Relaxed point defects in Zr3N4 (I-43d)

Each is one defect in a periodic cell, named by the atoms that it adds and removes. Nearby atoms may have rearranged, and its site needn't be the most stable one. Unless it was free, the lattice is the bulk crystal's, which may come from another functional.

One interstitial N atom (N33Zr24, charge -3), loosely relaxed in r2SCAN:
57
Lattice="-6.7775 -6.7775 0 -6.7775 0 -6.7775 0 -6.7775 -6.7775" pbc="T T T"
N -12.803 -12.962 -13.264
N -9.248 -8.151 -12.441
Zr -9.346 -10.154 -11.876
N -7.617 -6.799 -11.855
N -11.372 -11.422 -11.364
Zr -6.74 -5.159 -10.978
N -7.26 -9.704 -10.621
N -6.005 -7.355 -10.456
Zr -11.888 -9.347 -10.156
Zr -8.523 -7.642 -10.227
N -9.712 -9.708 -9.71
N -10.659 -7.256 -9.721
N -3.691 -7.181 -9.672
Zr -10.141 -11.864 -9.293
N -8.006 -12.304 -8.906
N -7.984 -5.544 -8.95
N -5.541 -4.626 -8.924
Zr -7.643 -10.169 -8.469
Zr -5.892 -6.789 -8.47
Zr -7.646 -3.389 -8.476
N -12.314 -8.925 -8.025
N -5.518 -8.947 -7.999
N -8.01 -8.029 -8.04
Zr -10.15 -8.462 -7.646
Zr -3.387 -8.473 -7.617
N -10.479 -6.362 -7.274
N -9.728 -3.845 -7.251
N -9.714 -10.619 -7.238
N -3.888 -6.288 -7.231
Zr -5.108 -11.012 -6.775
Zr -8.44 -5.935 -6.791
Zr -5.106 -4.21 -6.791
Zr -1.744 -5.933 -6.707
N -7.259 -10.616 -6.33
N -6.338 -6.33 -6.301
N -7.246 -3.813 -6.334
Zr -6.733 -1.633 -5.97
Zr -6.814 -8.492 -5.931
N -4.59 -2.128 -5.583
N -4.759 -8.972 -5.485
N -8.908 -7.986 -5.537
Zr -10.923 -6.772 -5.082
Zr -4.333 -6.776 -5.087
Zr -2.568 -3.387 -5.076
N -4.756 -4.582 -4.683
N -8.907 -5.552 -4.638
N -2.452 -5.38 -4.524
Zr -6.81 -5.057 -4.235
N -6.336 -7.218 -3.868
N -7.245 -9.736 -3.837
Zr -8.436 -7.615 -3.378
Zr -5.112 -2.537 -3.391
N -2.95 -2.926 -2.922
Zr -3.382 -5.077 -2.56
N -5.518 -4.603 -2.172
Zr -5.894 -6.76 -1.695
N -1.204 -1.234 -1.224

One interstitial N atom (N33Zr24, charge -1), loosely relaxed in r2SCAN:
57
Lattice="-6.7775 -6.7775 0 -6.7775 0 -6.7775 0 -6.7775 -6.7775" pbc="T T T"
N -13.451 -13.427 -13.44
N -12.626 -12.653 -12.628
N -8.947 -8.054 -12.308
Zr -9.328 -10.157 -11.839
N -11.271 -11.285 -11.281
Zr -6.729 -5.027 -10.923
N -7.229 -9.745 -10.632
N -6.363 -7.27 -10.555
Zr -11.834 -9.322 -10.151
Zr -8.467 -7.631 -10.185
N -9.681 -9.679 -9.68
N -10.639 -7.233 -9.747
N -3.828 -7.236 -9.689
Zr -10.16 -11.839 -9.334
N -8.052 -12.292 -8.946
N -8.026 -5.537 -8.92
N -5.554 -4.641 -8.927
Zr -7.634 -10.182 -8.46
Zr -5.945 -6.806 -8.481
Zr -7.656 -3.39 -8.472
N -12.314 -8.947 -8.042
N -5.539 -8.915 -8.026
N -8.03 -8.026 -8.024
Zr -10.181 -8.459 -7.618
Zr -3.389 -8.471 -7.635
N -10.57 -6.345 -7.28
N -9.749 -10.626 -7.225
N -3.877 -6.335 -7.238
N -9.686 -3.827 -7.238
Zr -8.477 -5.941 -6.805
Zr -1.814 -5.912 -6.758
Zr -5.076 -4.276 -6.804
Zr -5.028 -10.944 -6.75
N -7.266 -10.587 -6.354
N -6.332 -6.336 -6.332
N -7.233 -3.876 -6.339
Zr -6.806 -8.489 -5.948
Zr -6.763 -1.799 -5.94
N -4.649 -8.922 -5.547
N -8.918 -8.031 -5.543
N -4.625 -2.122 -5.519
Zr -4.287 -6.8 -5.075
Zr -2.549 -3.388 -5.088
Zr -10.909 -6.745 -5.028
N -4.649 -4.649 -4.655
N -8.916 -5.558 -4.648
N -2.138 -5.527 -4.625
Zr -6.803 -5.063 -4.274
N -6.342 -7.228 -3.872
N -7.236 -9.692 -3.836
Zr -8.471 -7.645 -3.392
Zr -5.097 -2.546 -3.385
N -2.966 -2.966 -2.965
Zr -3.391 -5.098 -2.561
N -5.519 -4.63 -2.138
Zr -5.926 -6.763 -1.808
N -1.314 -1.312 -1.321

One interstitial N atom (N33Zr24, charge +1), loosely relaxed in r2SCAN:
57
Lattice="-6.7775 -6.7775 0 -6.7775 0 -6.7775 0 -6.7775 -6.7775" pbc="T T T"
N -12.985 -12.986 -13.148
N -9.35 -8.074 -12.249
N -8.34 -7.128 -12.137
Zr -9.353 -10.223 -11.862
N -11.362 -11.406 -11.373
Zr -6.687 -5.104 -10.973
N -7.246 -9.63 -10.662
N -6.214 -7.214 -10.562
Zr -11.871 -9.326 -10.139
Zr -8.494 -7.714 -10.082
N -9.71 -9.711 -9.687
N -10.641 -7.223 -9.686
N -3.782 -7.229 -9.699
Zr -10.173 -11.845 -9.328
N -7.953 -12.249 -9.014
N -8.016 -5.516 -8.925
N -5.524 -4.609 -8.924
Zr -7.578 -10.11 -8.501
Zr -5.9 -6.761 -8.466
Zr -7.65 -3.373 -8.439
N -12.309 -8.908 -8
N -5.536 -8.906 -8.033
N -8.007 -8.008 -7.987
Zr -10.173 -8.475 -7.599
Zr -3.404 -8.42 -7.614
N -9.688 -10.597 -7.217
N -10.559 -6.315 -7.242
N -3.842 -6.274 -7.238
N -9.713 -3.829 -7.233
Zr -1.602 -5.751 -6.948
Zr -5.091 -10.996 -6.778
Zr -8.438 -5.923 -6.787
Zr -5.059 -4.247 -6.77
N -7.248 -10.592 -6.336
N -6.315 -6.306 -6.303
N -7.206 -3.809 -6.301
Zr -6.771 -8.479 -5.937
Zr -6.69 -1.647 -5.909
N -4.729 -8.998 -5.527
N -8.928 -8.049 -5.508
N -4.617 -2.123 -5.541
Zr -10.956 -6.753 -5.081
Zr -4.341 -6.777 -5.082
Zr -2.483 -3.351 -5.084
N -2.045 -5.838 -4.758
N -8.901 -5.547 -4.637
N -4.541 -4.639 -4.617
Zr -6.78 -5.038 -4.228
N -6.321 -7.222 -3.85
N -7.234 -9.75 -3.838
Zr -8.434 -7.619 -3.372
Zr -5.026 -2.506 -3.371
N -2.913 -2.956 -2.943
Zr -3.408 -5.094 -2.479
N -5.521 -4.583 -2.15
Zr -5.871 -6.777 -1.699
N -1.248 -1.21 -1.201

One interstitial N atom (N33Zr24, charge +3), loosely relaxed in r2SCAN:
57
Lattice="-6.7775 -6.7775 0 -6.7775 0 -6.7775 0 -6.7775 -6.7775" pbc="T T T"
N -13.145 -12.951 -13.305
N -8.922 -8 -12.344
Zr -9.278 -10.169 -11.841
N -11.381 -11.437 -11.361
N -7.234 -9.712 -10.681
N -6.301 -7.259 -10.649
Zr -6.758 -5.122 -10.587
Zr -11.845 -9.352 -10.182
Zr -8.479 -7.641 -10.192
N -9.685 -9.725 -9.723
N -10.633 -7.26 -9.723
N -3.829 -7.265 -9.705
Zr -10.181 -11.874 -9.368
N -8.033 -12.352 -8.969
N -8.023 -5.551 -8.863
N -5.52 -4.652 -8.865
Zr -7.646 -10.201 -8.611
Zr -5.889 -6.879 -8.403
Zr -7.644 -3.353 -8.416
N -5.52 -8.98 -8.006
N -12.333 -8.937 -8.011
N -7.998 -8.07 -8.015
Zr -3.37 -8.49 -7.653
Zr -10.172 -8.493 -7.587
N -3.904 -6.378 -7.259
N -9.637 -3.838 -7.257
N -9.679 -10.664 -7.22
N -10.65 -6.325 -7.229
Zr -4.876 -10.962 -6.867
Zr -8.477 -5.97 -6.775
Zr -1.886 -6.01 -6.832
Zr -5.058 -4.253 -6.777
N -7.193 -10.757 -6.546
N -6.337 -6.367 -6.308
N -7.205 -3.831 -6.309
N -6.77 -11.833 -5.896
Zr -6.791 -8.488 -5.935
Zr -6.756 -1.735 -5.946
N -4.617 -8.978 -5.56
N -8.919 -8.046 -5.549
N -4.621 -2.144 -5.549
Zr -4.276 -6.825 -5.064
Zr -10.969 -6.781 -5.035
Zr -2.566 -3.423 -5.018
N -8.932 -5.563 -4.647
N -2.154 -5.549 -4.589
N -4.608 -4.648 -4.641
Zr -6.77 -5.101 -4.299
N -7.234 -9.746 -3.904
N -6.312 -7.262 -3.893
Zr -8.469 -7.639 -3.42
Zr -5.071 -2.564 -3.4
N -2.928 -2.938 -2.926
Zr -3.364 -5.129 -2.594
N -5.51 -4.64 -2.192
Zr -5.919 -6.791 -1.811
N -1.237 -1.234 -1.229

One interstitial N atom (N33Zr24, charge -2, atomic moments summing to 0.8 μB), loosely relaxed in r2SCAN:
57
Lattice="-6.7775 -6.7775 0 -6.7775 0 -6.7775 0 -6.7775 -6.7775" pbc="T T T"
N -12.811 -12.997 -13.248
N -9.241 -8.131 -12.397
Zr -9.351 -10.167 -11.876
N -7.624 -6.833 -11.839
N -11.379 -11.414 -11.363
Zr -6.762 -5.133 -10.965
N -7.254 -9.679 -10.63
N -6.009 -7.3 -10.482
Zr -11.882 -9.337 -10.158
Zr -8.514 -7.672 -10.191
N -9.707 -9.711 -9.707
N -10.651 -7.264 -9.716
N -3.716 -7.205 -9.663
Zr -10.15 -11.862 -9.305
N -7.987 -5.552 -8.972
N -8.003 -12.303 -8.917
N -5.544 -4.623 -8.928
Zr -7.632 -10.169 -8.469
Zr -5.885 -6.787 -8.458
Zr -7.656 -3.391 -8.479
N -12.318 -8.931 -8.025
N -5.525 -8.945 -8.008
N -8.004 -8.031 -8.021
Zr -10.158 -8.465 -7.634
Zr -3.397 -8.469 -7.611
N -10.496 -6.344 -7.284
N -9.719 -3.844 -7.251
N -9.708 -10.619 -7.24
N -3.871 -6.28 -7.234
Zr -5.095 -11.021 -6.777
Zr -8.444 -5.932 -6.792
Zr -5.099 -4.219 -6.791
Zr -1.719 -5.9 -6.727
N -7.255 -10.64 -6.32
N -6.33 -6.324 -6.303
N -7.25 -3.829 -6.335
Zr -6.75 -1.667 -5.997
Zr -6.815 -8.488 -5.933
N -4.598 -2.133 -5.585
N -4.744 -8.972 -5.508
N -8.915 -7.982 -5.538
Zr -10.945 -6.769 -5.086
Zr -4.315 -6.775 -5.086
Zr -2.572 -3.377 -5.074
N -4.745 -4.577 -4.662
N -8.915 -5.553 -4.634
N -2.447 -5.391 -4.564
Zr -6.811 -5.06 -4.232
N -6.332 -7.222 -3.868
N -7.247 -9.723 -3.839
Zr -8.439 -7.616 -3.378
Zr -5.094 -2.525 -3.393
N -2.94 -2.925 -2.921
Zr -3.393 -5.077 -2.569
N -5.522 -4.601 -2.168
Zr -5.883 -6.761 -1.703
N -1.209 -1.228 -1.2

One interstitial N atom (N33Zr24, atomic moments summing to 0.8 μB), loosely relaxed in r2SCAN:
57
Lattice="-6.7775 -6.7775 0 -6.7775 0 -6.7775 0 -6.7775 -6.7775" pbc="T T T"
N -13.442 -13.391 -13.48
N -12.703 -12.8 -12.563
N -8.931 -8.026 -12.317
Zr -9.324 -10.154 -11.855
N -11.282 -11.295 -11.296
Zr -6.76 -5.01 -10.879
N -7.229 -9.732 -10.639
N -6.356 -7.254 -10.568
Zr -11.829 -9.335 -10.164
Zr -8.475 -7.624 -10.189
N -9.679 -9.676 -9.684
N -10.645 -7.228 -9.735
N -3.822 -7.24 -9.683
Zr -10.161 -11.839 -9.346
N -8.05 -12.298 -8.95
N -8.029 -5.53 -8.918
N -5.555 -4.641 -8.928
Zr -7.619 -10.181 -8.469
Zr -5.934 -6.796 -8.467
Zr -7.654 -3.379 -8.473
N -12.305 -8.954 -8.036
N -5.538 -8.928 -8.027
N -8.021 -8.015 -8.02
Zr -10.173 -8.469 -7.611
Zr -3.394 -8.474 -7.633
N -10.613 -6.333 -7.257
N -9.729 -10.631 -7.225
N -3.888 -6.332 -7.238
N -9.705 -3.831 -7.235
Zr -8.477 -5.936 -6.807
Zr -1.842 -5.892 -6.766
Zr -5.067 -4.273 -6.805
Zr -5.036 -10.967 -6.747
N -7.226 -10.604 -6.347
N -6.334 -6.325 -6.335
N -7.231 -3.858 -6.339
Zr -6.763 -1.806 -5.964
Zr -6.799 -8.482 -5.947
N -4.641 -8.923 -5.551
N -8.923 -8.022 -5.545
N -4.626 -2.122 -5.525
Zr -4.293 -6.794 -5.073
Zr -2.551 -3.379 -5.078
Zr -10.873 -6.77 -5.017
N -8.918 -5.545 -4.654
N -2.134 -5.516 -4.62
N -4.647 -4.64 -4.649
Zr -6.808 -5.055 -4.272
N -6.333 -7.23 -3.891
N -7.245 -9.68 -3.838
Zr -8.465 -7.647 -3.375
Zr -5.099 -2.541 -3.386
N -2.968 -2.964 -2.963
Zr -3.392 -5.082 -2.559
N -5.528 -4.638 -2.132
Zr -5.883 -6.795 -1.848
N -1.31 -1.323 -1.318

One interstitial N atom (N33Zr24, charge +2, atomic moments summing to 0.7 μB), loosely relaxed in r2SCAN:
57
Lattice="-6.7775 -6.7775 0 -6.7775 0 -6.7775 0 -6.7775 -6.7775" pbc="T T T"
N -13.181 -13.023 -13.32
N -8.922 -8.01 -12.335
Zr -9.279 -10.176 -11.841
N -11.357 -11.436 -11.346
N -7.227 -9.711 -10.681
N -6.299 -7.254 -10.646
Zr -6.761 -5.119 -10.615
Zr -11.842 -9.354 -10.18
Zr -8.479 -7.633 -10.187
N -9.685 -9.725 -9.717
N -10.636 -7.265 -9.713
N -3.819 -7.259 -9.714
Zr -10.177 -11.878 -9.357
N -8.037 -12.346 -8.955
N -8.017 -5.55 -8.867
N -5.522 -4.652 -8.872
Zr -7.649 -10.2 -8.607
Zr -5.885 -6.872 -8.409
Zr -7.648 -3.349 -8.415
N -5.499 -8.956 -8.028
N -12.333 -8.937 -8.011
N -8.002 -8.068 -8.021
Zr -3.374 -8.49 -7.655
Zr -10.165 -8.49 -7.587
N -3.897 -6.379 -7.257
N -9.647 -3.836 -7.254
N -9.702 -10.659 -7.208
N -10.62 -6.332 -7.218
Zr -4.92 -10.952 -6.832
Zr -8.474 -5.962 -6.782
Zr -1.854 -6.03 -6.805
Zr -5.066 -4.25 -6.786
N -7.147 -10.681 -6.571
N -6.331 -6.365 -6.315
N -7.212 -3.839 -6.314
N -6.782 -11.831 -5.912
Zr -6.787 -8.495 -5.937
Zr -6.754 -1.722 -5.944
N -4.615 -8.972 -5.55
N -8.91 -8.061 -5.544
N -4.625 -2.138 -5.545
Zr -4.27 -6.818 -5.063
Zr -10.968 -6.773 -5.049
Zr -2.572 -3.435 -5.035
N -4.626 -4.642 -4.65
N -8.916 -5.571 -4.65
N -2.182 -5.566 -4.565
Zr -6.77 -5.102 -4.298
N -7.233 -9.752 -3.898
N -6.316 -7.262 -3.893
Zr -8.473 -7.644 -3.42
Zr -5.069 -2.559 -3.406
N -2.936 -2.949 -2.938
Zr -3.371 -5.118 -2.577
N -5.507 -4.645 -2.182
Zr -5.917 -6.789 -1.809
N -1.252 -1.252 -1.248
